Relaxed structures from a DFT study of the etch step (*N)SiF3 + H2(g) → *NH + SiHF3(g) (H2 breaking the last Si-N back bond; once the site has reacted with 2 HF; the site also has a dative bond) on β-Si3N4(0001) with 6.0 NH2 and 6.0 NH per nm²

They can include metastable forms, forms that only their symmetry keeps from distorting, and reference structures, such as a clean host or a free molecule. Many lattices were held, and may come from another functional. Learned potentials proposed many of the starting structures, and made any amorphous part.

A slab (3 F, 47 H, 68 N and 45 Si atoms), relaxed in r2SCAN+rVV10 with the first 60 atoms held:
163
Lattice="13.1581 0 0 -6.5791 11.3953 0 0 0 25" pbc="T T F"
H 10.91 0.98 6
H 6.86 1.36 6
H 1.97 1.46 6
H 4.33 4.77 6
H 0.28 5.16 6
H 8.55 5.26 6
H -2.25 8.57 6
H 6.86 8.96 6
H 1.97 9.06 6
H 4.55 1.87 6.36
H -0.66 2.73 6.36
H 9.27 3 6.36
H -2.03 5.66 6.36
H 5.92 6.52 6.36
H 2.69 6.8 6.36
H 4.55 9.46 6.36
H -0.66 10.32 6.36
H -3.89 10.6 6.36
N 8.77 0 7.2
Si 10.49 0.21 7.2
Si 7.73 1.38 7.2
Si 1.52 2.21 7.2
N -0.2 2.39 7.2
N 4.61 2.43 7.2
N 8.75 2.78 7.2
N 2.19 3.8 7.2
Si 3.91 4.01 7.2
Si 1.15 5.18 7.2
Si 8.1 6.01 7.2
N -1.97 6.22 7.2
N 6.38 6.19 7.2
N 2.17 6.58 7.2
N 8.768 7.6 7.2
Si -2.67 7.81 7.2
Si 7.73 8.98 7.2
Si 1.52 9.8 7.2
N -0.2 9.99 7.2
N 4.61 10.02 7.2
N -4.41 10.38 7.2
N 4.39 0 8.65
N 10.98 1.02 8.65
N 1.97 1.37 8.65
N 6.78 1.41 8.65
Si 5.06 1.59 8.65
Si -1.15 2.42 8.65
Si 9.25 3.59 8.65
N -2.19 3.8 8.65
N 4.41 4.82 8.65
N 0.2 5.2 8.65
N 8.55 5.17 8.65
Si -1.52 5.39 8.65
Si 5.43 6.22 8.65
Si 2.67 7.38 8.65
N 4.39 7.6 8.65
N -2.17 8.62 8.65
N 1.97 8.97 8.65
N 6.78 9 8.65
Si 5.06 9.19 8.65
Si -1.15 10.02 8.65
Si -3.91 11.18 8.65
N 8.769 0.005 10.125
Si 10.488 0.198 10.101
Si 7.737 1.396 10.103
Si 1.51 2.213 10.095
N -0.217 2.398 10.094
N 4.635 2.417 10.098
N 8.76 2.798 10.097
Si 3.929 3.997 10.12
Si 1.166 5.186 10.092
Si 8.085 6.005 10.102
N -1.951 6.214 10.098
N 6.357 6.181 10.098
N 2.177 6.595 10.101
N -4.383 7.592 10.128
Si -2.662 7.799 10.105
Si 7.74 8.981 10.103
Si 1.508 9.812 10.099
N -0.214 9.986 10.094
N 4.62 10.01 10.098
N -4.39 10.373 10.095
N 2.203 3.804 10.166
N 2.018 1.348 11.462
Si -1.169 2.405 11.544
N 0.223 5.191 11.545
N 10.976 1.003 11.554
N 6.797 1.425 11.559
Si 5.075 1.57 11.554
Si 9.247 3.607 11.557
N 4.405 4.795 11.593
N 8.55 5.184 11.553
Si -1.504 5.384 11.558
Si 5.416 6.208 11.564
Si 2.661 7.421 11.556
N -2.154 8.593 11.558
N 1.962 8.992 11.553
N 6.806 9.018 11.561
Si 5.087 9.185 11.56
Si -1.146 9.993 11.562
Si -3.892 11.179 11.554
N -2.191 3.8 11.656
N 4.382 7.597 11.656
N -2.173 11.374 11.656
H 2.255 1.978 12.226
N -0.195 2.438 12.943
N 4.521 2.419 12.926
N 8.748 2.734 12.939
N 6.458 6.259 12.909
N -0.143 9.998 12.944
N 4.583 10.059 12.939
Si 10.477 0.223 13.021
Si 7.719 1.369 13.024
H 0.463 1.673 13.039
Si 1.176 5.152 12.965
Si 8.143 6.036 13.007
N -1.982 6.25 12.951
N 2.123 6.571 12.951
Si -2.65 7.831 13.033
Si 7.738 8.981 13.032
Si 1.55 9.813 13.025
N -4.432 10.376 12.963
Si 3.979 4.026 13.102
N 8.772 0.012 13.176
N -4.356 7.62 13.178
N 2.279 3.933 13.471
H 9.486 2.728 13.641
H -2.438 5.637 13.63
H 2.902 6.495 13.61
H 6.102 6.905 13.615
H 4.191 9.427 13.639
H -0.5 10.662 13.632
H 4.183 1.803 13.659
H -3.74 10.412 13.709
H -0.775 2.481 13.77
N 6.725 1.298 14.428
H -0.656 4.54 14.405
N 4.596 4.907 14.441
N 8.693 5.194 14.418
N -2.205 8.713 14.442
N 6.739 8.874 14.437
N 2.138 9.007 14.433
N 10.908 1.071 14.478
N 0.273 4.938 14.496
H 5.587 5.091 14.481
H 6.053 2.03 14.608
H 8.344 4.255 14.558
H 1.85 8.058 14.616
H -1.224 8.888 14.61
H 6.097 9.638 14.6
H 11.849 0.994 14.842
Si 1.724 3.614 15.085
H 0.185 5.775 15.064
H 10.255 0.892 15.232
H 7.173 0.988 15.279
H 8.627 5.736 15.271
H -2.688 8.443 15.288
H 7.249 8.654 15.284
H 2.153 9.564 15.277
H 4.214 4.692 15.352
F 2.915 2.546 15.473
F 0.545 2.638 15.594
H -2.499 11.137 15.574
H 3.723 0.355 15.81
F 2.114 4.683 16.233

A slab (3 F, 47 H, 68 N and 45 Si atoms), relaxed in r2SCAN+rVV10 with the first 60 atoms held:
163
Lattice="13.1581 0 0 -6.5791 11.3953 0 0 0 25" pbc="T T F"
H 10.91 0.98 6
H 6.86 1.36 6
H 1.97 1.46 6
H 4.33 4.77 6
H 0.28 5.16 6
H 8.55 5.26 6
H -2.25 8.57 6
H 6.86 8.96 6
H 1.97 9.06 6
H 4.55 1.87 6.36
H -0.66 2.73 6.36
H 9.27 3 6.36
H -2.03 5.66 6.36
H 5.92 6.52 6.36
H 2.69 6.8 6.36
H 4.55 9.46 6.36
H -0.66 10.32 6.36
H -3.89 10.6 6.36
N 8.77 0 7.2
Si 10.49 0.21 7.2
Si 7.73 1.38 7.2
Si 1.52 2.21 7.2
N -0.2 2.39 7.2
N 4.61 2.43 7.2
N 8.75 2.78 7.2
N 2.19 3.8 7.2
Si 3.91 4.01 7.2
Si 1.15 5.18 7.2
Si 8.1 6.01 7.2
N -1.97 6.22 7.2
N 6.38 6.19 7.2
N 2.17 6.58 7.2
N 8.768 7.6 7.2
Si -2.67 7.81 7.2
Si 7.73 8.98 7.2
Si 1.52 9.8 7.2
N -0.2 9.99 7.2
N 4.61 10.02 7.2
N -4.41 10.38 7.2
N 4.39 0 8.65
N 10.98 1.02 8.65
N 1.97 1.37 8.65
N 6.78 1.41 8.65
Si 5.06 1.59 8.65
Si -1.15 2.42 8.65
Si 9.25 3.59 8.65
N -2.19 3.8 8.65
N 4.41 4.82 8.65
N 0.2 5.2 8.65
N 8.55 5.17 8.65
Si -1.52 5.39 8.65
Si 5.43 6.22 8.65
Si 2.67 7.38 8.65
N 4.39 7.6 8.65
N -2.17 8.62 8.65
N 1.97 8.97 8.65
N 6.78 9 8.65
Si 5.06 9.19 8.65
Si -1.15 10.02 8.65
Si -3.91 11.18 8.65
N 8.77 0.005 10.127
Si 10.49 0.202 10.101
Si 7.739 1.396 10.101
Si 1.5 2.211 10.096
N -0.223 2.4 10.092
N 4.631 2.422 10.09
N 8.759 2.799 10.098
Si 3.917 3.999 10.116
Si 1.156 5.187 10.122
Si 8.085 6.003 10.103
N -1.937 6.216 10.102
N 6.358 6.182 10.097
N 2.178 6.591 10.096
N -4.382 7.589 10.132
Si -2.659 7.796 10.105
Si 7.742 8.981 10.102
Si 1.508 9.812 10.097
N -0.214 9.984 10.094
N 4.62 10.015 10.093
N -4.383 10.367 10.092
N 2.195 3.801 10.179
N 2.005 1.332 11.453
Si 5.074 1.57 11.535
Si 2.679 7.42 11.537
N 1.962 8.985 11.549
N 10.982 1.004 11.552
N 6.795 1.42 11.554
Si -1.17 2.411 11.551
Si 9.247 3.608 11.559
N -2.19 3.805 11.647
N 4.397 4.806 11.586
N 0.24 5.209 11.608
N 8.534 5.182 11.558
Si -1.494 5.385 11.567
Si 5.416 6.217 11.556
N 4.395 7.612 11.64
N -2.162 8.598 11.559
N 6.807 9.033 11.561
Si 5.088 9.2 11.555
Si -1.148 9.993 11.558
Si -3.891 11.175 11.552
N -2.173 11.376 11.652
H 2.179 1.948 12.241
N -0.191 2.444 12.927
N 4.517 2.436 12.89
N 8.749 2.731 12.939
N -2.054 6.246 12.933
N 6.438 6.262 12.917
N 2.208 6.535 12.914
N -0.146 9.999 12.942
N 4.571 10.066 12.935
Si 10.474 0.238 13.023
Si 7.718 1.369 13.019
Si 8.125 6.038 13.01
Si -2.681 7.838 13.026
Si 7.727 8.997 13.035
Si 1.547 9.809 13.016
N -4.423 10.379 12.972
Si 3.993 4.038 13.092
Si 1.152 5.205 13.094
N 8.768 0.006 13.181
H 0.375 1.649 13.176
N -4.384 7.628 13.185
H 9.505 2.681 13.623
N 2.292 3.948 13.599
H -2.525 5.615 13.586
H 2.918 6.619 13.635
H 6.098 6.93 13.61
H 4.185 9.43 13.632
H -0.499 10.67 13.625
H 4.298 1.817 13.662
H -0.517 2.969 13.724
H -3.702 10.373 13.693
H -0.698 5.88 14.335
N 6.711 1.309 14.422
N 8.672 5.197 14.415
N -2.222 8.722 14.433
N 6.714 8.899 14.437
N 2.109 8.973 14.424
N 10.869 1.118 14.457
H 8.387 4.236 14.539
N 4.7 4.663 14.524
H 5.676 4.926 14.474
N 0.117 5.29 14.464
H 6.107 2.095 14.63
H 1.713 8.061 14.608
H -1.24 8.914 14.575
H 6.092 9.683 14.589
H 11.825 1.327 14.703
Si 2.104 3.257 15.125
H 4.2 5.317 15.107
H 10.347 0.824 15.272
H 7.183 1 15.262
H 8.632 5.718 15.28
H -2.67 8.419 15.288
H 7.234 8.696 15.283
H 2.113 9.535 15.266
F 3.177 2.123 15.416
H 0.556 5.481 15.356
F 0.746 2.513 15.468
H 4.402 7.596 16.005
F 2.252 4.313 16.308
H 4.06 7.232 16.561

A slab (3 F, 47 H, 68 N and 45 Si atoms), relaxed in r2SCAN+rVV10 with the first 60 atoms held:
163
Lattice="13.1581 0 0 -6.5791 11.3953 0 0 0 25" pbc="T T F"
H 10.91 0.98 6
H 6.86 1.36 6
H 1.97 1.46 6
H 4.33 4.77 6
H 0.28 5.16 6
H 8.55 5.26 6
H -2.25 8.57 6
H 6.86 8.96 6
H 1.97 9.06 6
H 4.55 1.87 6.36
H -0.66 2.73 6.36
H 9.27 3 6.36
H -2.03 5.66 6.36
H 5.92 6.52 6.36
H 2.69 6.8 6.36
H 4.55 9.46 6.36
H -0.66 10.32 6.36
H -3.89 10.6 6.36
N 8.77 0 7.2
Si 10.49 0.21 7.2
Si 7.73 1.38 7.2
Si 1.52 2.21 7.2
N -0.2 2.39 7.2
N 4.61 2.43 7.2
N 8.75 2.78 7.2
N 2.19 3.8 7.2
Si 3.91 4.01 7.2
Si 1.15 5.18 7.2
Si 8.1 6.01 7.2
N -1.97 6.22 7.2
N 6.38 6.19 7.2
N 2.17 6.58 7.2
N 8.768 7.6 7.2
Si -2.67 7.81 7.2
Si 7.73 8.98 7.2
Si 1.52 9.8 7.2
N -0.2 9.99 7.2
N 4.61 10.02 7.2
N -4.41 10.38 7.2
N 4.39 0 8.65
N 10.98 1.02 8.65
N 1.97 1.37 8.65
N 6.78 1.41 8.65
Si 5.06 1.59 8.65
Si -1.15 2.42 8.65
Si 9.25 3.59 8.65
N -2.19 3.8 8.65
N 4.41 4.82 8.65
N 0.2 5.2 8.65
N 8.55 5.17 8.65
Si -1.52 5.39 8.65
Si 5.43 6.22 8.65
Si 2.67 7.38 8.65
N 4.39 7.6 8.65
N -2.17 8.62 8.65
N 1.97 8.97 8.65
N 6.78 9 8.65
Si 5.06 9.19 8.65
Si -1.15 10.02 8.65
Si -3.91 11.18 8.65
N 8.768 0.003 10.128
Si 10.488 0.2 10.1
Si 7.738 1.396 10.102
Si 1.5 2.211 10.096
N -0.223 2.4 10.091
N 4.631 2.422 10.091
N 8.759 2.798 10.097
Si 3.918 3.999 10.116
Si 1.157 5.188 10.121
Si 8.086 6.004 10.102
N -1.938 6.216 10.101
N 6.36 6.181 10.094
N 2.178 6.591 10.096
N -4.382 7.59 10.132
Si -2.659 7.797 10.105
Si 7.743 8.982 10.102
Si 1.507 9.809 10.099
N -0.215 9.985 10.094
N 4.62 10.015 10.093
N -4.381 10.368 10.093
N 2.195 3.802 10.18
N 2.003 1.333 11.455
Si 5.074 1.577 11.542
Si -1.173 2.408 11.547
Si 2.681 7.414 11.542
N 10.98 1.003 11.551
N 6.795 1.424 11.555
Si 9.247 3.607 11.558
N -2.19 3.804 11.646
N 4.4 4.806 11.586
N 0.238 5.211 11.605
N 8.539 5.182 11.556
Si -1.496 5.384 11.566
Si 5.418 6.218 11.554
N 4.396 7.611 11.634
N -2.16 8.599 11.559
N 1.959 8.979 11.552
N 6.808 9.035 11.56
Si 5.089 9.198 11.554
Si -1.147 9.997 11.56
Si -3.891 11.177 11.554
N -2.172 11.381 11.658
H 2.176 1.953 12.24
N -0.196 2.439 12.924
N 4.516 2.446 12.9
N 8.752 2.73 12.939
N -2.052 6.243 12.935
N 6.446 6.266 12.908
N 2.225 6.522 12.921
N -0.144 10.001 12.942
N 4.571 10.062 12.934
Si 10.474 0.234 13.022
Si 7.72 1.368 13.018
Si 8.13 6.041 13.006
Si -2.676 7.839 13.026
Si 7.728 8.997 13.034
Si 1.549 9.807 13.019
N -4.422 10.381 12.974
Si 3.985 4.052 13.091
Si 1.153 5.203 13.086
N 8.768 0.005 13.181
H 0.358 1.633 13.169
N -4.378 7.631 13.183
H 9.509 2.68 13.623
N 2.277 3.926 13.58
H -2.539 5.615 13.58
H 2.987 6.515 13.596
H 6.101 6.935 13.598
H 4.175 9.427 13.629
H -0.498 10.67 13.627
H 4.268 1.818 13.655
H -0.549 2.939 13.726
H -3.694 10.363 13.688
H -0.716 5.822 14.324
N 6.711 1.308 14.421
N 4.62 4.878 14.449
N 8.676 5.2 14.412
N -2.216 8.724 14.43
N 6.714 8.89 14.431
N 2.119 8.972 14.421
N 10.871 1.11 14.459
H 8.385 4.239 14.536
H 5.599 5.112 14.502
N 0.126 5.27 14.468
H 6.099 2.091 14.608
H 1.789 8.028 14.565
H -1.234 8.909 14.58
H 6.068 9.654 14.58
H 11.829 1.298 14.713
Si 2.04 3.237 15.097
H 10.347 0.803 15.269
H 7.188 1.023 15.266
H 4.151 4.906 15.34
H 0.574 5.551 15.331
H 8.635 5.722 15.277
H -2.679 8.442 15.284
H 7.224 8.686 15.282
H 2.075 9.51 15.277
F 3.172 2.161 15.406
F 0.719 2.443 15.452
H -4.654 10.816 16.062
F 2.195 4.289 16.288
H -4.183 10.692 16.628

A slab (3 F, 47 H, 68 N and 45 Si atoms), relaxed in r2SCAN+rVV10 with the first 60 atoms held:
163
Lattice="13.1581 0 0 -6.5791 11.3953 0 0 0 25" pbc="T T F"
H 10.91 0.98 6
H 6.86 1.36 6
H 1.97 1.46 6
H 4.33 4.77 6
H 0.28 5.16 6
H 8.55 5.26 6
H -2.25 8.57 6
H 6.86 8.96 6
H 1.97 9.06 6
H 4.55 1.87 6.36
H -0.66 2.73 6.36
H 9.27 3 6.36
H -2.03 5.66 6.36
H 5.92 6.52 6.36
H 2.69 6.8 6.36
H 4.55 9.46 6.36
H -0.66 10.32 6.36
H -3.89 10.6 6.36
N 8.77 0 7.2
Si 10.49 0.21 7.2
Si 7.73 1.38 7.2
Si 1.52 2.21 7.2
N -0.2 2.39 7.2
N 4.61 2.43 7.2
N 8.75 2.78 7.2
N 2.19 3.8 7.2
Si 3.91 4.01 7.2
Si 1.15 5.18 7.2
Si 8.1 6.01 7.2
N -1.97 6.22 7.2
N 6.38 6.19 7.2
N 2.17 6.58 7.2
N 8.768 7.6 7.2
Si -2.67 7.81 7.2
Si 7.73 8.98 7.2
Si 1.52 9.8 7.2
N -0.2 9.99 7.2
N 4.61 10.02 7.2
N -4.41 10.38 7.2
N 4.39 0 8.65
N 10.98 1.02 8.65
N 1.97 1.37 8.65
N 6.78 1.41 8.65
Si 5.06 1.59 8.65
Si -1.15 2.42 8.65
Si 9.25 3.59 8.65
N -2.19 3.8 8.65
N 4.41 4.82 8.65
N 0.2 5.2 8.65
N 8.55 5.17 8.65
Si -1.52 5.39 8.65
Si 5.43 6.22 8.65
Si 2.67 7.38 8.65
N 4.39 7.6 8.65
N -2.17 8.62 8.65
N 1.97 8.97 8.65
N 6.78 9 8.65
Si 5.06 9.19 8.65
Si -1.15 10.02 8.65
Si -3.91 11.18 8.65
N 8.769 0.005 10.125
Si 10.488 0.198 10.101
Si 7.737 1.396 10.103
Si 1.51 2.213 10.095
N -0.217 2.398 10.094
N 4.635 2.417 10.098
N 8.76 2.797 10.097
Si 3.929 3.997 10.12
Si 1.166 5.186 10.092
Si 8.085 6.006 10.102
N -1.951 6.214 10.098
N 6.357 6.181 10.098
N 2.177 6.595 10.101
N -4.383 7.593 10.129
Si -2.662 7.799 10.105
Si 7.74 8.982 10.103
Si 1.508 9.812 10.099
N -0.214 9.986 10.094
N 4.62 10.01 10.098
N -4.39 10.374 10.095
N 2.203 3.804 10.166
N 2.018 1.348 11.462
Si -1.169 2.404 11.544
N 0.223 5.191 11.545
N 10.975 1.003 11.554
N 6.797 1.425 11.558
Si 5.075 1.57 11.555
Si 9.247 3.607 11.556
N 4.405 4.795 11.593
N 8.55 5.185 11.553
Si -1.503 5.384 11.558
Si 5.416 6.208 11.564
Si 2.661 7.42 11.557
N -2.155 8.593 11.557
N 1.961 8.991 11.554
N 6.806 9.018 11.562
Si 5.087 9.185 11.56
Si -1.146 9.993 11.561
Si -3.892 11.179 11.554
N -2.19 3.8 11.656
N 4.381 7.597 11.657
N -2.173 11.374 11.654
H 2.256 1.978 12.226
N -0.195 2.437 12.943
N 4.522 2.418 12.927
N 8.749 2.734 12.939
N 6.458 6.259 12.909
N -0.144 10 12.944
N 4.582 10.058 12.939
Si 10.476 0.222 13.021
Si 7.719 1.37 13.023
H 0.466 1.674 13.036
Si 1.176 5.151 12.966
Si 8.142 6.035 13.007
N -1.982 6.25 12.951
N 2.123 6.57 12.952
Si -2.651 7.83 13.031
Si 7.738 8.982 13.033
Si 1.549 9.813 13.025
N -4.429 10.375 12.964
Si 3.979 4.026 13.101
N 8.772 0.012 13.176
N -4.356 7.62 13.178
N 2.279 3.931 13.47
H 9.487 2.729 13.64
H -2.436 5.637 13.631
H 2.903 6.494 13.61
H 6.102 6.906 13.614
H 4.19 9.427 13.64
H -0.502 10.664 13.631
H 4.184 1.803 13.66
H -3.731 10.404 13.706
H -0.774 2.477 13.771
N 6.728 1.3 14.427
H -0.653 4.53 14.401
N 4.596 4.907 14.44
N 8.692 5.194 14.418
N -2.206 8.714 14.441
N 6.737 8.872 14.436
N 2.133 9.008 14.436
N 10.907 1.07 14.478
N 0.272 4.935 14.495
H 5.587 5.092 14.481
H 6.053 2.03 14.609
H 8.343 4.255 14.556
H 1.846 8.057 14.614
H -1.224 8.885 14.605
H 6.095 9.636 14.6
H 11.849 0.994 14.842
Si 1.727 3.609 15.084
H 0.177 5.771 15.064
H 10.255 0.89 15.232
H 7.172 0.985 15.278
H 8.622 5.735 15.271
H -2.682 8.429 15.287
H 7.244 8.647 15.284
H 2.132 9.563 15.281
H 4.212 4.695 15.351
F 2.916 2.54 15.47
F 0.546 2.637 15.594
H -2.298 11.12 15.737
H 3.986 0.361 15.992
F 2.118 4.68 16.229

A slab (3 F, 45 H, 68 N and 45 Si atoms), relaxed in r2SCAN+rVV10 with the first 60 atoms held:
161
Lattice="13.1581 0 0 -6.5791 11.3953 0 0 0 25" pbc="T T F"
H 10.91 0.98 6
H 6.86 1.36 6
H 1.97 1.46 6
H 4.33 4.77 6
H 0.28 5.16 6
H 8.55 5.26 6
H -2.25 8.57 6
H 6.86 8.96 6
H 1.97 9.06 6
H 4.55 1.87 6.36
H -0.66 2.73 6.36
H 9.27 3 6.36
H -2.03 5.66 6.36
H 5.92 6.52 6.36
H 2.69 6.8 6.36
H 4.55 9.46 6.36
H -0.66 10.32 6.36
H -3.89 10.6 6.36
N 8.77 0 7.2
Si 10.49 0.21 7.2
Si 7.73 1.38 7.2
Si 1.52 2.21 7.2
N -0.2 2.39 7.2
N 4.61 2.43 7.2
N 8.75 2.78 7.2
N 2.19 3.8 7.2
Si 3.91 4.01 7.2
Si 1.15 5.18 7.2
Si 8.1 6.01 7.2
N -1.97 6.22 7.2
N 6.38 6.19 7.2
N 2.17 6.58 7.2
N 8.768 7.6 7.2
Si -2.67 7.81 7.2
Si 7.73 8.98 7.2
Si 1.52 9.8 7.2
N -0.2 9.99 7.2
N 4.61 10.02 7.2
N -4.41 10.38 7.2
N 4.39 0 8.65
N 10.98 1.02 8.65
N 1.97 1.37 8.65
N 6.78 1.41 8.65
Si 5.06 1.59 8.65
Si -1.15 2.42 8.65
Si 9.25 3.59 8.65
N -2.19 3.8 8.65
N 4.41 4.82 8.65
N 0.2 5.2 8.65
N 8.55 5.17 8.65
Si -1.52 5.39 8.65
Si 5.43 6.22 8.65
Si 2.67 7.38 8.65
N 4.39 7.6 8.65
N -2.17 8.62 8.65
N 1.97 8.97 8.65
N 6.78 9 8.65
Si 5.06 9.19 8.65
Si -1.15 10.02 8.65
Si -3.91 11.18 8.65
N 8.769 0.005 10.125
Si 10.488 0.198 10.101
Si 7.737 1.395 10.102
Si 1.51 2.213 10.095
N -0.217 2.398 10.094
N 4.635 2.417 10.097
N 8.76 2.798 10.098
Si 3.928 3.997 10.12
Si 1.165 5.186 10.093
Si 8.085 6.006 10.102
N -1.95 6.214 10.099
N 6.357 6.182 10.098
N 2.176 6.595 10.101
N -4.383 7.593 10.128
Si -2.662 7.799 10.105
Si 7.74 8.982 10.103
Si 1.508 9.812 10.099
N -0.214 9.986 10.093
N 4.62 10.01 10.098
N -4.39 10.374 10.094
N 2.203 3.804 10.165
N 2.017 1.348 11.462
Si -1.17 2.406 11.544
N 0.223 5.191 11.548
N 10.975 1.004 11.553
N 6.797 1.424 11.557
Si 5.075 1.57 11.553
Si 9.246 3.607 11.558
N 4.405 4.796 11.592
N 8.55 5.185 11.553
Si -1.503 5.386 11.561
Si 5.417 6.208 11.564
Si 2.661 7.419 11.557
N -2.155 8.594 11.558
N 1.962 8.99 11.554
N 6.805 9.019 11.561
Si 5.086 9.185 11.56
Si -1.146 9.993 11.56
Si -3.893 11.179 11.554
N -2.191 3.801 11.659
N 4.382 7.597 11.657
N -2.173 11.374 11.653
H 2.249 1.978 12.228
N -0.196 2.436 12.943
N 4.528 2.42 12.925
N 8.746 2.734 12.94
N 6.458 6.258 12.91
N -0.143 9.999 12.943
N 4.582 10.059 12.939
Si 10.476 0.223 13.02
Si 7.717 1.369 13.023
H 0.454 1.664 13.04
Si 1.178 5.148 12.969
Si 8.142 6.036 13.007
N -1.98 6.254 12.955
N 2.126 6.566 12.953
Si -2.651 7.834 13.034
Si 7.738 8.982 13.032
Si 1.55 9.813 13.025
N -4.429 10.375 12.964
Si 3.98 4.025 13.098
N 8.772 0.012 13.176
N -4.357 7.621 13.177
N 2.28 3.923 13.463
H 9.486 2.727 13.641
H -2.437 5.641 13.633
H 2.906 6.491 13.609
H 6.102 6.904 13.615
H 4.187 9.428 13.637
H -0.5 10.664 13.63
H 4.183 1.807 13.657
H -3.721 10.389 13.697
H -0.778 2.484 13.768
N 6.722 1.296 14.428
H -0.654 4.548 14.418
N 4.59 4.906 14.44
N 8.694 5.196 14.418
N -2.217 8.731 14.439
N 6.736 8.871 14.435
N 2.138 9.007 14.432
N 10.906 1.071 14.478
N 0.281 4.929 14.503
H 5.58 5.092 14.49
H 6.06 2.039 14.607
H 8.347 4.256 14.558
H 1.848 8.057 14.612
H -1.239 8.916 14.608
H 6.091 9.633 14.596
H 11.848 1 14.841
Si 1.729 3.571 15.071
H 0.213 5.762 15.081
H 10.255 0.889 15.232
H 7.181 1 15.278
H 4.195 4.704 15.349
H 8.628 5.738 15.27
H -2.696 8.455 15.286
H 7.244 8.652 15.282
H 2.15 9.562 15.277
F 2.898 2.472 15.429
F 0.533 2.618 15.585
F 2.139 4.618 16.232

A slab (46 H, 68 N and 44 Si atoms), relaxed in r2SCAN+rVV10 with the first 60 atoms held:
158
Lattice="13.1581 0 0 -6.5791 11.3953 0 0 0 25" pbc="T T F"
H 10.91 0.98 6
H 6.86 1.36 6
H 1.97 1.46 6
H 4.33 4.77 6
H 0.28 5.16 6
H 8.55 5.26 6
H -2.25 8.57 6
H 6.86 8.96 6
H 1.97 9.06 6
H 4.55 1.87 6.36
H -0.66 2.73 6.36
H 9.27 3 6.36
H -2.03 5.66 6.36
H 5.92 6.52 6.36
H 2.69 6.8 6.36
H 4.55 9.46 6.36
H -0.66 10.32 6.36
H -3.89 10.6 6.36
N 8.77 0 7.2
Si 10.49 0.21 7.2
Si 7.73 1.38 7.2
Si 1.52 2.21 7.2
N -0.2 2.39 7.2
N 4.61 2.43 7.2
N 8.75 2.78 7.2
N 2.19 3.8 7.2
Si 3.91 4.01 7.2
Si 1.15 5.18 7.2
Si 8.1 6.01 7.2
N -1.97 6.22 7.2
N 6.38 6.19 7.2
N 2.17 6.58 7.2
N 8.768 7.6 7.2
Si -2.67 7.81 7.2
Si 7.73 8.98 7.2
Si 1.52 9.8 7.2
N -0.2 9.99 7.2
N 4.61 10.02 7.2
N -4.41 10.38 7.2
N 4.39 0 8.65
N 10.98 1.02 8.65
N 1.97 1.37 8.65
N 6.78 1.41 8.65
Si 5.06 1.59 8.65
Si -1.15 2.42 8.65
Si 9.25 3.59 8.65
N -2.19 3.8 8.65
N 4.41 4.82 8.65
N 0.2 5.2 8.65
N 8.55 5.17 8.65
Si -1.52 5.39 8.65
Si 5.43 6.22 8.65
Si 2.67 7.38 8.65
N 4.39 7.6 8.65
N -2.17 8.62 8.65
N 1.97 8.97 8.65
N 6.78 9 8.65
Si 5.06 9.19 8.65
Si -1.15 10.02 8.65
Si -3.91 11.18 8.65
N 8.77 0.006 10.127
Si 10.49 0.203 10.103
Si 7.74 1.397 10.101
Si 1.502 2.215 10.09
N -0.223 2.39 10.103
N 4.631 2.419 10.095
N 8.76 2.8 10.099
Si 3.921 4.001 10.115
Si 1.159 5.186 10.113
Si 8.087 6.003 10.103
N -1.952 6.212 10.099
N 6.362 6.189 10.095
N 2.181 6.59 10.098
N 8.774 7.591 10.132
Si -2.663 7.795 10.102
Si 7.738 8.978 10.102
Si 1.51 9.812 10.097
N -0.213 9.983 10.093
N 4.619 10.014 10.095
N -4.391 10.368 10.091
N 2.199 3.802 10.154
N 2.032 1.343 11.451
Si 5.079 1.568 11.541
Si 2.675 7.416 11.545
N 1.961 8.984 11.549
Si -3.886 11.171 11.545
N 10.976 1.004 11.557
N 6.796 1.418 11.555
Si -1.167 2.403 11.575
Si 9.252 3.606 11.563
N 4.424 4.8 11.581
N 0.227 5.215 11.58
N 8.538 5.18 11.56
Si -1.498 5.387 11.565
Si 5.422 6.215 11.558
N 4.392 7.606 11.645
N -2.166 8.597 11.556
N 6.802 9.031 11.561
Si 5.082 9.197 11.559
Si -1.148 9.989 11.556
N -2.185 3.802 11.663
N -2.17 11.373 11.652
H 2.43 1.985 12.131
N 4.511 2.425 12.904
N 8.749 2.731 12.941
N -2.029 6.254 12.94
N 6.438 6.26 12.928
N 2.174 6.56 12.935
N -0.152 9.99 12.944
N 4.561 10.061 12.939
Si 10.465 0.236 13.028
Si 7.722 1.367 13.016
H 0.581 1.735 12.981
N -0.247 2.313 13.001
Si 8.129 6.035 13.012
Si -2.677 7.835 13.024
Si 7.73 8.995 13.03
Si 1.542 9.803 13.016
N -4.416 10.374 12.965
Si 3.975 4.037 13.08
Si 1.147 5.201 13.055
N -4.381 7.626 13.184
N 2.178 11.393 13.175
N 2.28 3.954 13.366
H 9.507 2.664 13.625
H -0.221 3.107 13.631
H -2.48 5.621 13.604
H 2.911 6.583 13.635
H 6.113 6.964 13.593
H 4.17 9.424 13.633
H -0.511 10.654 13.63
H 4.396 1.82 13.709
H 1.939 3.08 13.737
H -3.684 10.35 13.674
N 6.715 1.332 14.43
N 0.112 5.105 14.428
N 8.683 5.197 14.419
N -2.228 8.727 14.436
N 6.718 8.9 14.431
N 2.101 8.98 14.436
N 10.83 1.122 14.461
H 8.39 4.236 14.533
N 4.616 4.719 14.513
H 5.526 5.155 14.525
H -0.651 5.763 14.506
H 11.776 1.454 14.587
H 6.196 2.177 14.64
H 1.721 8.058 14.604
H -1.243 8.896 14.585
H 6.081 9.673 14.574
H 3.996 5.054 15.232
H 10.412 0.767 15.309
H 7.221 1.034 15.256
H 0.575 4.942 15.311
H 8.601 5.717 15.282
H -2.68 8.407 15.283
H 7.232 8.699 15.28
H 2.056 9.547 15.273
